Relaxed structures from a DFT study of these cases:
- (2,4-dimethylpentadienyl)(ethylcyclopentadienyl)ruthenium adsorbed on a full inhibitor layer of aniline (bound by aniline → C6H6N* + ½ H2; 1.9 per nm²) on bare Ru(0001)
- the reaction Ru(EtCp)(dmpd) → C14H19Ru* + H* (by C-H scission; Ru(EtCp)(dmpd) = (2,4-dimethylpentadienyl)(ethylcyclopentadienyl)ruthenium) at a full inhibitor layer of aniline (bound by aniline → C6H6N* + ½ H2; 1.9 per nm²) on bare Ru(0001)
- the reaction [C6H5N]H* + Ru(EtCp)(dmpd) → [C6H5N]Ru(EtCp)* + Hdmpd (Ru(EtCp)(dmpd) = (2,4-dimethylpentadienyl)(ethylcyclopentadienyl)ruthenium) at a full inhibitor layer of aniline (bound by aniline → C6H6N* + ½ H2; 1.9 per nm²) on bare Ru(0001)
- (2,4-dimethylpentadienyl)(ethylcyclopentadienyl)ruthenium adsorbed on a full inhibitor layer of aniline (bound by aniline → C6H6N* + ½ H2; 1.9 per nm²), less one molecule per cell, on bare Ru(0001)
- the reaction Ru(EtCp)(dmpd) → C14H19Ru* + H* (by C-H scission; Ru(EtCp)(dmpd) = (2,4-dimethylpentadienyl)(ethylcyclopentadienyl)ruthenium) at a full inhibitor layer of aniline (bound by aniline → C6H6N* + ½ H2; 1.9 per nm²), less one molecule per cell, on bare Ru(0001)

They can include metastable forms and reference structures, such as a clean host or a free molecule. Learned potentials proposed many of the starting structures, and made any amorphous part.

A slab (C32H38N3Ru101), relaxed in r2SCAN+rVV10 with the first 50 atoms held:
174
Lattice="13.485 0 0 -6.7425 11.6784 0 0 0 30" pbc="T T F"
Ru 0 1.557 6
Ru 2.697 1.557 6
Ru 5.394 1.557 6
Ru 8.091 1.557 6
Ru 10.788 1.557 6
Ru -1.349 3.893 6
Ru 1.348 3.893 6
Ru 4.045 3.893 6
Ru 6.742 3.893 6
Ru 9.439 3.893 6
Ru -2.697 6.229 6
Ru 0 6.229 6
Ru 2.697 6.229 6
Ru 5.394 6.229 6
Ru 8.091 6.229 6
Ru -4.046 8.564 6
Ru -1.349 8.564 6
Ru 1.348 8.564 6
Ru 4.045 8.564 6
Ru 6.742 8.564 6
Ru -5.394 10.9 6
Ru -2.697 10.9 6
Ru 0 10.9 6
Ru 2.697 10.9 6
Ru 5.394 10.9 6
Ru 1.348 0.779 8.126
Ru 4.045 0.779 8.126
Ru 6.742 0.779 8.126
Ru 9.439 0.779 8.126
Ru 12.136 0.779 8.126
Ru 0 3.114 8.126
Ru 2.697 3.114 8.126
Ru 5.394 3.114 8.126
Ru 8.091 3.114 8.126
Ru 10.788 3.114 8.126
Ru -1.349 5.45 8.126
Ru 1.348 5.45 8.126
Ru 4.045 5.45 8.126
Ru 6.742 5.45 8.126
Ru 9.439 5.45 8.126
Ru -2.697 7.786 8.126
Ru 0 7.786 8.126
Ru 2.697 7.786 8.126
Ru 5.394 7.786 8.126
Ru 8.091 7.786 8.126
Ru -4.046 10.121 8.126
Ru -1.349 10.121 8.126
Ru 1.348 10.121 8.126
Ru 4.045 10.121 8.126
Ru 6.742 10.121 8.126
Ru 2.69 1.562 10.239
Ru 8.097 1.552 10.248
Ru -1.35 3.893 10.227
Ru 4.053 3.894 10.249
Ru 6.745 3.882 10.247
Ru 5.397 6.228 10.224
Ru -1.345 8.557 10.243
Ru 4.04 8.565 10.244
Ru 6.746 8.562 10.249
Ru -2.692 10.901 10.226
Ru 5.4 1.548 10.261
Ru -0.006 1.554 10.254
Ru 10.798 1.556 10.256
Ru 1.346 3.902 10.25
Ru 9.44 3.899 10.251
Ru -2.705 6.231 10.262
Ru 0.005 6.218 10.27
Ru 2.696 6.234 10.263
Ru 8.084 6.233 10.275
Ru -4.043 8.564 10.264
Ru 1.349 8.564 10.258
Ru -5.389 10.903 10.256
Ru -0.003 10.908 10.268
Ru 2.701 10.91 10.254
Ru 5.397 10.899 10.262
Ru 12.149 0.721 12.313
Ru 1.344 0.777 12.297
Ru 4.028 0.834 12.317
Ru 9.45 0.764 12.286
Ru 0.036 3.085 12.316
Ru 2.704 3.121 12.268
Ru 5.412 3.114 12.291
Ru 8.114 3.087 12.271
Ru 10.773 3.102 12.343
Ru 4.052 5.439 12.319
Ru 6.781 5.397 12.344
Ru -1.359 5.493 12.338
Ru 9.449 5.456 12.297
Ru -2.679 7.784 12.291
Ru 0.034 7.804 12.284
Ru 2.667 7.829 12.299
Ru 5.392 7.818 12.31
Ru -4.047 10.129 12.319
Ru -1.316 10.089 12.343
Ru 1.393 10.102 12.288
Ru 4.05 10.156 12.296
Ru 6.722 10.157 12.287
Ru 6.777 0.801 12.369
Ru 1.367 5.465 12.364
Ru 8.107 7.792 12.356
C 2.908 0.067 14.4
C 5.402 0.075 14.441
C 4.145 0.798 14.449
C -1.201 2.536 14.429
C 0.022 4.709 14.449
C 5.584 4.776 14.426
C 4.304 6.875 14.416
C 6.795 6.957 14.447
C 5.519 7.646 14.441
N 6.565 0.788 14.498
C 11.019 3.206 14.497
C 0.039 3.258 14.452
C -2.471 4.64 14.455
C -1.253 5.398 14.492
N 1.213 5.367 14.503
C 4.314 5.447 14.471
C 6.815 5.508 14.493
N 7.936 7.703 14.497
C -2.623 9.612 14.456
C -3.87 10.314 14.474
C -1.362 10.3 14.49
H 1.992 0.6 14.67
H 12.308 1.477 14.694
H 5.622 3.717 14.693
H 10.093 5.149 14.741
H 3.383 7.384 14.7
H -2.635 8.558 14.74
H 2.251 10.107 14.663
H 7.319 0.18 14.822
H 3.432 4.938 14.843
H 1.062 6.337 14.781
H 8.718 7.105 14.767
H -4.752 9.801 14.841
H 4.157 1.801 14.864
H 10.163 2.684 14.91
H 0.926 2.79 14.868
H 7.698 5.02 14.893
H -1.265 6.407 14.896
H 5.502 8.645 14.864
H -0.499 9.814 14.93
H 1.281 8.623 15.13
H 9.521 0.069 15.21
C 2.635 10.702 15.494
H 5.614 10.862 16
C 1.148 8.471 16.2
H 0.217 7.963 16.448
C 3.624 10.182 16.383
H 11.313 0.395 16.738
C 4.824 11.012 16.748
H 7.304 1.218 17.041
C 2.25 8.143 17.049
C 3.441 8.929 17.044
Ru 1.697 10.205 17.371
H -1.155 10.881 17.402
H 2.428 6.081 17.574
H 5.225 10.755 17.729
C 7.401 0.443 17.787
H 4.195 8.663 17.781
C 2.14 7.025 18.049
C -0.248 11.042 17.965
H 1.109 6.915 18.388
C 8.468 0.288 18.721
H 9.315 0.95 18.831
H 2.782 7.183 18.917
C 0.261 10.214 19.019
H -0.209 9.322 19.409
C 1.49 10.782 19.491
H 3.355 10.523 20.473
H 2.212 9.218 20.732
C 2.299 10.305 20.653
H 8.697 0.364 21.909
C 1.853 10.957 21.964
H 0.805 10.733 22.171
H 2.451 10.601 22.804

A slab (C32H38N3Ru101), relaxed in r2SCAN+rVV10 with the first 50 atoms held:
174
Lattice="13.485 0 0 -6.7425 11.6784 0 0 0 30" pbc="T T F"
Ru 0 1.557 6
Ru 2.697 1.557 6
Ru 5.394 1.557 6
Ru 8.091 1.557 6
Ru 10.788 1.557 6
Ru -1.349 3.893 6
Ru 1.348 3.893 6
Ru 4.045 3.893 6
Ru 6.742 3.893 6
Ru 9.439 3.893 6
Ru -2.697 6.229 6
Ru 0 6.229 6
Ru 2.697 6.229 6
Ru 5.394 6.229 6
Ru 8.091 6.229 6
Ru -4.046 8.564 6
Ru -1.349 8.564 6
Ru 1.348 8.564 6
Ru 4.045 8.564 6
Ru 6.742 8.564 6
Ru -5.394 10.9 6
Ru -2.697 10.9 6
Ru 0 10.9 6
Ru 2.697 10.9 6
Ru 5.394 10.9 6
Ru 1.348 0.779 8.126
Ru 4.045 0.779 8.126
Ru 6.742 0.779 8.126
Ru 9.439 0.779 8.126
Ru 12.136 0.779 8.126
Ru 0 3.114 8.126
Ru 2.697 3.114 8.126
Ru 5.394 3.114 8.126
Ru 8.091 3.114 8.126
Ru 10.788 3.114 8.126
Ru -1.349 5.45 8.126
Ru 1.348 5.45 8.126
Ru 4.045 5.45 8.126
Ru 6.742 5.45 8.126
Ru 9.439 5.45 8.126
Ru -2.697 7.786 8.126
Ru 0 7.786 8.126
Ru 2.697 7.786 8.126
Ru 5.394 7.786 8.126
Ru 8.091 7.786 8.126
Ru -4.046 10.121 8.126
Ru -1.349 10.121 8.126
Ru 1.348 10.121 8.126
Ru 4.045 10.121 8.126
Ru 6.742 10.121 8.126
Ru 2.691 1.562 10.238
Ru 8.097 1.553 10.249
Ru -1.35 3.893 10.226
Ru 4.053 3.893 10.249
Ru 6.745 3.882 10.247
Ru 5.397 6.228 10.224
Ru -1.345 8.557 10.242
Ru 4.04 8.566 10.244
Ru 6.747 8.562 10.25
Ru -2.692 10.901 10.225
Ru 5.4 1.548 10.262
Ru -0.005 1.554 10.254
Ru 10.799 1.556 10.257
Ru 1.346 3.903 10.25
Ru 9.44 3.899 10.251
Ru -2.705 6.232 10.262
Ru 0.005 6.219 10.269
Ru 2.697 6.233 10.263
Ru 8.084 6.233 10.276
Ru -4.043 8.564 10.264
Ru 1.35 8.564 10.258
Ru -5.389 10.903 10.256
Ru -0.002 10.908 10.268
Ru 2.701 10.91 10.254
Ru 5.398 10.899 10.262
Ru 12.149 0.721 12.313
Ru 1.345 0.777 12.297
Ru 4.027 0.834 12.318
Ru 9.449 0.763 12.287
Ru 0.036 3.084 12.316
Ru 2.703 3.121 12.268
Ru 5.413 3.114 12.292
Ru 8.113 3.087 12.272
Ru 10.773 3.102 12.342
Ru 4.052 5.438 12.317
Ru 6.78 5.398 12.342
Ru -1.359 5.493 12.336
Ru 9.449 5.455 12.298
Ru -2.679 7.785 12.292
Ru 0.034 7.804 12.283
Ru 2.667 7.83 12.3
Ru 5.391 7.819 12.31
Ru -4.047 10.13 12.317
Ru -1.316 10.088 12.34
Ru 1.392 10.103 12.288
Ru 4.049 10.156 12.296
Ru 6.722 10.157 12.287
Ru 6.778 0.8 12.37
Ru 1.366 5.465 12.364
Ru 8.107 7.791 12.355
C 2.912 0.066 14.402
C 5.406 0.069 14.439
C 4.15 0.795 14.45
C -1.206 2.536 14.421
C 0.034 3.259 14.45
C 0.016 4.711 14.449
C 5.574 4.783 14.431
C 4.304 6.887 14.412
C 6.795 6.957 14.447
C 5.522 7.652 14.442
N 6.57 0.78 14.501
C 11.014 3.206 14.494
C -2.477 4.639 14.456
C -1.26 5.399 14.492
N 1.207 5.369 14.503
C 4.308 5.458 14.471
C 6.808 5.509 14.493
N 7.939 7.699 14.497
C -2.623 9.609 14.451
C -3.869 10.313 14.473
C -1.361 10.294 14.484
H 1.998 0.601 14.673
H 12.304 1.477 14.685
H 5.608 3.723 14.699
H 10.087 5.147 14.742
H 3.385 7.399 14.694
H -2.638 8.554 14.733
H 2.326 10.136 14.67
H 7.324 0.171 14.825
H 3.421 4.953 14.838
H 1.056 6.34 14.781
H 8.719 7.097 14.765
H -4.753 9.801 14.838
H 4.165 1.797 14.866
H 10.158 2.681 14.906
H 0.919 2.793 14.87
H 7.691 5.016 14.891
H -1.273 6.409 14.893
H 5.509 8.652 14.863
H -0.498 9.805 14.922
H 1.334 8.659 15.098
H 9.562 0.099 15.242
C 2.681 10.729 15.515
H 5.65 10.897 16.102
C 1.188 8.492 16.164
H 0.256 7.969 16.386
C 3.651 10.211 16.425
H 11.323 0.428 16.805
C 4.837 11.045 16.824
C 2.274 8.157 17.031
H 7.52 1.31 17.095
C 3.459 8.952 17.068
H -1.095 11.076 17.163
Ru 1.696 10.214 17.363
H 2.499 6.094 17.526
C 7.491 0.49 17.799
H 4.195 8.68 17.82
H 5.209 10.791 17.818
C -0.235 11.141 17.814
C 2.152 7.017 18.002
H 1.109 6.861 18.28
H -1.12 8.53 18.419
C 8.436 0.221 18.829
H 2.739 7.179 18.908
C 0.099 10.214 18.863
H 9.306 0.817 19.062
C -0.734 9.053 19.3
C 1.293 10.698 19.486
H -2.556 10.18 19.651
H -0.104 8.34 19.84
C -1.903 9.488 20.186
H 1.795 10.234 20.323
H -2.5 8.63 20.499
H -1.542 9.998 21.082

A slab (C32H38N3Ru101), relaxed in r2SCAN+rVV10 with the first 50 atoms held:
174
Lattice="13.485 0 0 -6.7425 11.6784 0 0 0 30" pbc="T T F"
Ru 0 1.557 6
Ru 2.697 1.557 6
Ru 5.394 1.557 6
Ru 8.091 1.557 6
Ru 10.788 1.557 6
Ru -1.349 3.893 6
Ru 1.348 3.893 6
Ru 4.045 3.893 6
Ru 6.742 3.893 6
Ru 9.439 3.893 6
Ru -2.697 6.229 6
Ru 0 6.229 6
Ru 2.697 6.229 6
Ru 5.394 6.229 6
Ru 8.091 6.229 6
Ru -4.046 8.564 6
Ru -1.349 8.564 6
Ru 1.348 8.564 6
Ru 4.045 8.564 6
Ru 6.742 8.564 6
Ru -5.394 10.9 6
Ru -2.697 10.9 6
Ru 0 10.9 6
Ru 2.697 10.9 6
Ru 5.394 10.9 6
Ru 1.348 0.779 8.126
Ru 4.045 0.779 8.126
Ru 6.742 0.779 8.126
Ru 9.439 0.779 8.126
Ru 12.136 0.779 8.126
Ru 0 3.114 8.126
Ru 2.697 3.114 8.126
Ru 5.394 3.114 8.126
Ru 8.091 3.114 8.126
Ru 10.788 3.114 8.126
Ru -1.349 5.45 8.126
Ru 1.348 5.45 8.126
Ru 4.045 5.45 8.126
Ru 6.742 5.45 8.126
Ru 9.439 5.45 8.126
Ru -2.697 7.786 8.126
Ru 0 7.786 8.126
Ru 2.697 7.786 8.126
Ru 5.394 7.786 8.126
Ru 8.091 7.786 8.126
Ru -4.046 10.121 8.126
Ru -1.349 10.121 8.126
Ru 1.348 10.121 8.126
Ru 4.045 10.121 8.126
Ru 6.742 10.121 8.126
Ru -0.008 1.557 10.25
Ru 2.687 1.563 10.238
Ru 10.792 1.553 10.25
Ru -1.349 3.897 10.226
Ru 1.342 3.904 10.25
Ru 4.053 3.891 10.243
Ru 6.746 3.883 10.243
Ru 9.444 3.9 10.249
Ru 5.397 6.22 10.22
Ru -1.349 8.556 10.237
Ru 4.043 8.571 10.236
Ru 6.75 8.56 10.236
Ru -5.387 10.903 10.247
Ru -2.693 10.898 10.221
Ru 5.397 1.549 10.254
Ru 8.092 1.552 10.26
Ru -2.707 6.235 10.263
Ru 0 6.218 10.265
Ru 2.692 6.231 10.26
Ru 8.086 6.23 10.27
Ru -4.045 8.563 10.26
Ru 1.347 8.569 10.265
Ru 0.003 10.901 10.279
Ru 2.716 10.893 10.27
Ru 5.405 10.89 10.25
Ru 1.345 0.786 12.292
Ru 4.02 0.832 12.297
Ru 6.736 0.816 12.338
Ru 9.428 0.777 12.312
Ru 12.177 0.766 12.297
Ru 0.028 3.09 12.32
Ru 2.7 3.122 12.263
Ru 5.405 3.12 12.287
Ru 8.118 3.105 12.267
Ru 10.786 3.117 12.329
Ru 4.043 5.442 12.326
Ru 6.781 5.391 12.346
Ru 9.453 5.462 12.297
Ru -2.686 7.797 12.289
Ru 0.023 7.803 12.277
Ru 2.665 7.798 12.28
Ru 5.391 7.793 12.269
Ru 8.09 7.793 12.348
Ru -4.066 10.129 12.314
Ru -1.33 10.092 12.345
Ru 1.379 10.09 12.326
Ru 6.74 10.133 12.298
Ru -1.37 5.511 12.355
Ru 1.368 5.468 12.357
Ru 4.011 10.121 12.441
H 5.43 10.882 13.366
H 10.193 1.096 14.296
C 3.091 10.539 14.275
C 2.827 0.014 14.384
C 5.317 0.123 14.414
C 4.036 0.794 14.428
N 6.445 0.892 14.44
C -1.228 2.665 14.448
C 5.681 4.64 14.419
C -2.431 4.819 14.422
C 4.255 6.641 14.402
C 6.735 6.906 14.419
C 5.414 7.508 14.378
C -2.614 9.61 14.449
C 0.033 3.346 14.457
C 11.012 3.379 14.473
C 0.057 4.798 14.454
C 4.367 5.227 14.477
N 1.262 5.426 14.507
C -1.192 5.529 14.5
C 6.853 5.465 14.495
N 7.832 7.722 14.478
C -3.89 10.265 14.472
C -1.382 10.347 14.479
C 9.697 0.229 14.743
H 1.889 0.512 14.652
H 5.795 3.587 14.691
H 10.147 5.355 14.706
H 1.112 6.411 14.736
H 3.311 7.078 14.712
H -2.588 8.559 14.741
H 7.235 0.341 14.77
H 12.246 1.621 14.759
H 4.011 1.798 14.84
H 8.637 7.181 14.793
H 5.302 8.499 14.8
H -4.753 9.723 14.842
H 0.901 2.853 14.885
H 3.526 4.658 14.854
H 7.774 5.043 14.887
H -1.167 6.542 14.892
H -0.488 9.887 14.889
H 10.151 2.924 14.952
H 2.316 8.681 15.252
C 2.408 9.756 15.273
H 6.541 9.828 15.548
C 8.917 0.263 15.954
C 6.154 10.48 16.328
C 1.844 10.59 16.295
Ru 4.02 10.997 16.419
H 6.746 11.377 16.45
H 8.586 1.15 16.478
H 6.033 7.829 16.734
H 0.884 8.019 17.018
H -0.097 10.31 17.102
H 12.696 1.157 17.152
H 11.095 1.995 17.208
C 11.632 1.055 17.322
C 5.574 9.812 17.447
C 0.945 10.157 17.412
C 5.675 8.321 17.634
C 1.138 8.705 17.83
H 4.724 7.872 17.93
H 2.178 8.518 18.107
C 11.124 0.192 18.342
H 1.097 10.821 18.266
H 6.402 8.116 18.427
C 4.795 10.51 18.413
H 0.503 8.455 18.68
H 9.397 1.382 18.822
H 4.3 9.895 19.162
C 10.068 0.667 19.301
H 2.733 11.524 19.707
H 10.542 1.186 20.14

A slab (C32H38N3Ru101), relaxed in r2SCAN+rVV10 with the first 50 atoms held:
174
Lattice="13.485 0 0 -6.7425 11.6784 0 0 0 30" pbc="T T F"
Ru 0 1.557 6
Ru 2.697 1.557 6
Ru 5.394 1.557 6
Ru 8.091 1.557 6
Ru 10.788 1.557 6
Ru -1.349 3.893 6
Ru 1.348 3.893 6
Ru 4.045 3.893 6
Ru 6.742 3.893 6
Ru 9.439 3.893 6
Ru -2.697 6.229 6
Ru 0 6.229 6
Ru 2.697 6.229 6
Ru 5.394 6.229 6
Ru 8.091 6.229 6
Ru -4.046 8.564 6
Ru -1.349 8.564 6
Ru 1.348 8.564 6
Ru 4.045 8.564 6
Ru 6.742 8.564 6
Ru -5.394 10.9 6
Ru -2.697 10.9 6
Ru 0 10.9 6
Ru 2.697 10.9 6
Ru 5.394 10.9 6
Ru 1.348 0.779 8.126
Ru 4.045 0.779 8.126
Ru 6.742 0.779 8.126
Ru 9.439 0.779 8.126
Ru 12.136 0.779 8.126
Ru 0 3.114 8.126
Ru 2.697 3.114 8.126
Ru 5.394 3.114 8.126
Ru 8.091 3.114 8.126
Ru 10.788 3.114 8.126
Ru -1.349 5.45 8.126
Ru 1.348 5.45 8.126
Ru 4.045 5.45 8.126
Ru 6.742 5.45 8.126
Ru 9.439 5.45 8.126
Ru -2.697 7.786 8.126
Ru 0 7.786 8.126
Ru 2.697 7.786 8.126
Ru 5.394 7.786 8.126
Ru 8.091 7.786 8.126
Ru -4.046 10.121 8.126
Ru -1.349 10.121 8.126
Ru 1.348 10.121 8.126
Ru 4.045 10.121 8.126
Ru 6.742 10.121 8.126
Ru 2.69 1.563 10.236
Ru 10.792 1.557 10.245
Ru -1.349 3.898 10.227
Ru 4.052 3.891 10.243
Ru 6.746 3.883 10.244
Ru 9.442 3.899 10.249
Ru 5.398 6.222 10.222
Ru -1.347 8.557 10.235
Ru 4.047 8.568 10.232
Ru 6.748 8.556 10.237
Ru -2.694 10.9 10.225
Ru 5.395 1.548 10.257
Ru -0.005 1.558 10.26
Ru 8.095 1.553 10.26
Ru 1.342 3.904 10.251
Ru -2.705 6.235 10.262
Ru 0.001 6.219 10.263
Ru 2.693 6.23 10.258
Ru 8.086 6.233 10.27
Ru -4.045 8.567 10.261
Ru 1.346 8.567 10.263
Ru -5.386 10.902 10.257
Ru 0.002 10.903 10.273
Ru 2.714 10.894 10.265
Ru 5.399 10.892 10.255
Ru 1.345 0.795 12.309
Ru 4.024 0.832 12.311
Ru 6.747 0.814 12.333
Ru 9.439 0.766 12.312
Ru 12.159 0.753 12.29
Ru 0.028 3.11 12.318
Ru 2.698 3.119 12.265
Ru 5.402 3.122 12.288
Ru 8.121 3.104 12.268
Ru 10.788 3.125 12.329
Ru 4.047 5.445 12.325
Ru 6.783 5.391 12.346
Ru 9.459 5.464 12.295
Ru -2.684 7.802 12.284
Ru 0.028 7.802 12.276
Ru 2.666 7.799 12.278
Ru 5.389 7.802 12.278
Ru 8.092 7.797 12.348
Ru -4.046 10.13 12.317
Ru 1.378 10.089 12.312
Ru 6.722 10.127 12.298
Ru -1.373 5.516 12.362
Ru 1.37 5.469 12.355
Ru -1.322 10.086 12.351
Ru 4.023 10.137 12.377
H 6.734 11.661 13.383
H 10.208 1.162 14.299
C 3.239 10.587 14.266
C 2.909 0.01 14.429
C 5.394 0.116 14.423
C 4.112 0.786 14.448
N 6.519 0.885 14.443
C 5.706 4.638 14.419
C -2.43 4.881 14.421
C 4.267 6.63 14.408
C 6.743 6.912 14.417
C 5.418 7.509 14.388
C -1.265 2.709 14.457
C 0.008 3.367 14.456
C 10.99 3.44 14.476
C 0.058 4.818 14.457
C 4.388 5.216 14.474
N 1.272 5.427 14.507
C 6.871 5.472 14.493
C -1.179 5.569 14.504
N 7.836 7.735 14.475
C -2.537 9.604 14.452
C -3.814 10.26 14.477
C -1.307 10.34 14.488
C 9.771 0.266 14.743
H 1.981 0.508 14.709
H 5.829 3.587 14.694
H 10.157 5.432 14.705
H 1.137 6.414 14.735
H 3.317 7.049 14.721
H -2.512 8.551 14.739
H 7.316 0.335 14.755
H 12.195 1.668 14.77
H 3.55 4.641 14.849
H 8.644 7.2 14.792
H 5.305 8.495 14.823
H -4.676 9.717 14.849
H 4.093 1.793 14.853
H 0.868 2.856 14.88
H 10.118 2.999 14.948
H 7.797 5.059 14.881
H -1.136 6.584 14.889
H -0.407 9.878 14.881
H 2.557 8.69 15.236
C 2.595 9.768 15.262
H 6.657 9.943 15.434
C 9.004 0.251 15.963
C 6.289 10.585 16.232
C 1.996 10.562 16.292
H -6.621 11.496 16.333
Ru 4.156 11.053 16.385
H 8.644 1.117 16.502
H 6.47 7.972 16.71
H 1.227 7.933 17.035
H -0.679 1.239 17.118
H 0.08 10.151 17.105
H 11.192 2.049 17.211
C 11.747 1.117 17.303
C 5.759 9.896 17.363
C 1.132 10.073 17.414
C 5.905 8.403 17.531
H 4.942 7.892 17.611
C 1.427 8.642 17.842
H 2.477 8.533 18.124
C 11.271 0.228 18.315
H 1.238 10.753 18.263
C 4.98 10.557 18.354
H 6.461 8.208 18.453
H 0.808 8.352 18.692
H 9.532 1.378 18.842
H 4.522 9.916 19.104
C 10.218 0.661 19.297
H 2.899 11.497 19.682
H 10.691 1.162 20.146

A slab (C32H38N3Ru101), relaxed in r2SCAN+rVV10 with the first 50 atoms held:
174
Lattice="13.485 0 0 -6.7425 11.6784 0 0 0 30" pbc="T T F"
Ru 0 1.557 6
Ru 2.697 1.557 6
Ru 5.394 1.557 6
Ru 8.091 1.557 6
Ru 10.788 1.557 6
Ru -1.349 3.893 6
Ru 1.348 3.893 6
Ru 4.045 3.893 6
Ru 6.742 3.893 6
Ru 9.439 3.893 6
Ru -2.697 6.229 6
Ru 0 6.229 6
Ru 2.697 6.229 6
Ru 5.394 6.229 6
Ru 8.091 6.229 6
Ru -4.046 8.564 6
Ru -1.349 8.564 6
Ru 1.348 8.564 6
Ru 4.045 8.564 6
Ru 6.742 8.564 6
Ru -5.394 10.9 6
Ru -2.697 10.9 6
Ru 0 10.9 6
Ru 2.697 10.9 6
Ru 5.394 10.9 6
Ru 1.348 0.779 8.126
Ru 4.045 0.779 8.126
Ru 6.742 0.779 8.126
Ru 9.439 0.779 8.126
Ru 12.136 0.779 8.126
Ru 0 3.114 8.126
Ru 2.697 3.114 8.126
Ru 5.394 3.114 8.126
Ru 8.091 3.114 8.126
Ru 10.788 3.114 8.126
Ru -1.349 5.45 8.126
Ru 1.348 5.45 8.126
Ru 4.045 5.45 8.126
Ru 6.742 5.45 8.126
Ru 9.439 5.45 8.126
Ru -2.697 7.786 8.126
Ru 0 7.786 8.126
Ru 2.697 7.786 8.126
Ru 5.394 7.786 8.126
Ru 8.091 7.786 8.126
Ru -4.046 10.121 8.126
Ru -1.349 10.121 8.126
Ru 1.348 10.121 8.126
Ru 4.045 10.121 8.126
Ru 6.742 10.121 8.126
Ru 2.693 1.562 10.239
Ru -1.347 3.893 10.228
Ru 1.351 3.902 10.243
Ru 9.437 3.894 10.248
Ru 5.397 6.226 10.223
Ru -1.347 8.551 10.229
Ru 4.042 8.566 10.248
Ru 6.747 8.561 10.246
Ru -5.39 10.904 10.247
Ru -2.697 10.915 10.216
Ru 0.013 10.923 10.244
Ru 5.409 1.543 10.281
Ru 8.09 1.547 10.277
Ru -0.001 1.554 10.257
Ru 10.8 1.558 10.257
Ru 4.057 3.888 10.253
Ru 6.745 3.874 10.26
Ru -2.708 6.227 10.26
Ru 0.005 6.215 10.263
Ru 2.701 6.232 10.26
Ru 8.083 6.23 10.274
Ru -4.048 8.56 10.257
Ru 1.353 8.568 10.256
Ru 2.699 10.909 10.26
Ru 5.401 10.902 10.253
Ru -1.331 10.099 12.247
Ru 9.461 0.748 12.327
Ru 12.173 0.73 12.298
Ru 1.357 0.773 12.295
Ru 0.04 3.086 12.341
Ru 2.708 3.124 12.27
Ru 5.415 3.105 12.307
Ru 8.099 3.092 12.298
Ru 10.795 3.114 12.319
Ru 4.054 5.433 12.32
Ru 6.773 5.406 12.331
Ru 9.442 5.448 12.296
Ru -1.363 5.499 12.33
Ru -2.693 7.789 12.282
Ru 0.023 7.808 12.269
Ru 2.668 7.838 12.298
Ru 5.386 7.827 12.313
Ru 8.1 7.79 12.349
Ru -4.049 10.113 12.328
Ru 1.383 10.081 12.287
Ru 4.053 10.146 12.283
Ru 6.727 10.159 12.28
Ru 4.022 0.832 12.355
Ru 1.375 5.485 12.352
Ru 6.805 0.777 12.513
H 9.168 0.511 14.325
C -1.592 10.114 14.336
C 2.884 0.181 14.43
C -1.003 2.617 14.42
C 11.172 3.214 14.439
C -2.407 4.642 14.424
C 0.073 4.853 14.45
C 5.511 4.864 14.427
C 4.286 6.991 14.412
C 6.773 7.012 14.437
C 5.516 7.732 14.448
C -2.938 9.579 14.366
C -1.391 11.549 14.381
C 4.204 0.75 14.479
C 0.182 3.406 14.469
C -1.238 5.47 14.481
N 1.223 5.569 14.499
C 4.262 5.559 14.471
C 6.76 5.565 14.474
N 7.937 7.72 14.489
C -4.07 10.436 14.481
N 6.633 0.375 14.555
H 2.052 0.816 14.738
H 12.553 1.576 14.716
H 5.516 3.805 14.691
H 10.125 5.089 14.71
H 1.011 6.551 14.688
H 3.37 7.521 14.683
H -3.058 8.539 14.675
H -0.791 9.51 14.734
H 8.339 2.445 14.762
H 3.367 5.078 14.846
H 8.693 7.087 14.755
H 4.359 1.725 14.926
H 10.379 2.64 14.889
H 1.102 3.003 14.881
H 7.631 5.067 14.879
H -1.312 6.476 14.884
H 5.528 8.737 14.854
H -5.003 10.034 14.858
H 2.763 10.514 14.871
H 5.378 11.293 15.167
C 2.558 11.524 15.255
C 8.169 2.799 15.79
H 7.117 3.076 15.868
H 8.769 3.709 15.947
H 0.526 8.747 16.129
C 10.362 0.378 16.15
C 4.97 11.418 16.179
Ru 0.734 11.652 16.232
H 4.887 10.403 16.589
H 12.425 0.293 16.795
H -1.754 10.061 16.846
C 9.951 1.384 16.934
C 8.505 1.782 16.88
C 0.433 9.548 16.85
C -0.763 10.241 17.231
H 4.871 1.762 17.386
H 3.763 0.4 17.498
H 10.626 1.891 17.626
H 2.532 9.731 17.608
C 1.501 10.045 17.655
C 4.351 1.105 18.088
C 8.067 2.442 18.185
H 6.989 2.609 18.206
C -0.428 11.192 18.229
H 8.546 3.43 18.263
C 0.976 11.051 18.479
H 3.659 1.706 18.682
C 5.356 0.383 18.98
H 8.35 1.888 19.078
H 1.549 11.63 19.183
H 5.919 1.106 19.573
H -1.928 11.436 19.7
